Relaxed structures from a DFT study of the gas-phase abstraction Zn(CH3)2 + CH3 → Zn(CH2)(CH3) + CH4

They can include metastable forms and fragments. Learned potentials proposed many of the starting structures.

A free molecule (2 C, 5 H and 1 Zn atoms, doublet), relaxed in ωB97X-D3(BJ):
8
pbc="F F F"
Zn -0.242 0.024 0.05
C -2.107 0.215 0.435
H -2.76 -0.612 0.75
H -2.657 1.165 0.37
C 1.648 -0.168 -0.34
H 1.959 0.503 -1.158
H 1.891 -1.198 -0.648
H 2.268 0.071 0.54

The reactants' complex (3 C, 9 H and 1 Zn atoms, doublet), relaxed in ωB97X-D3(BJ):
13
pbc="F F F"
Zn -0.021 0.73 -0.006
C 1.901 0.931 0.28
H 2.479 0.373 -0.476
H 2.199 0.545 1.271
H 2.218 1.987 0.228
C -1.95 0.818 -0.298
H -2.299 1.854 -0.442
H -2.502 0.4 0.562
H -2.247 0.24 -1.19
C 0.051 -1.889 0.023
H 0.876 -1.986 0.733
H 0.269 -1.947 -1.046
H -0.974 -2.056 0.361
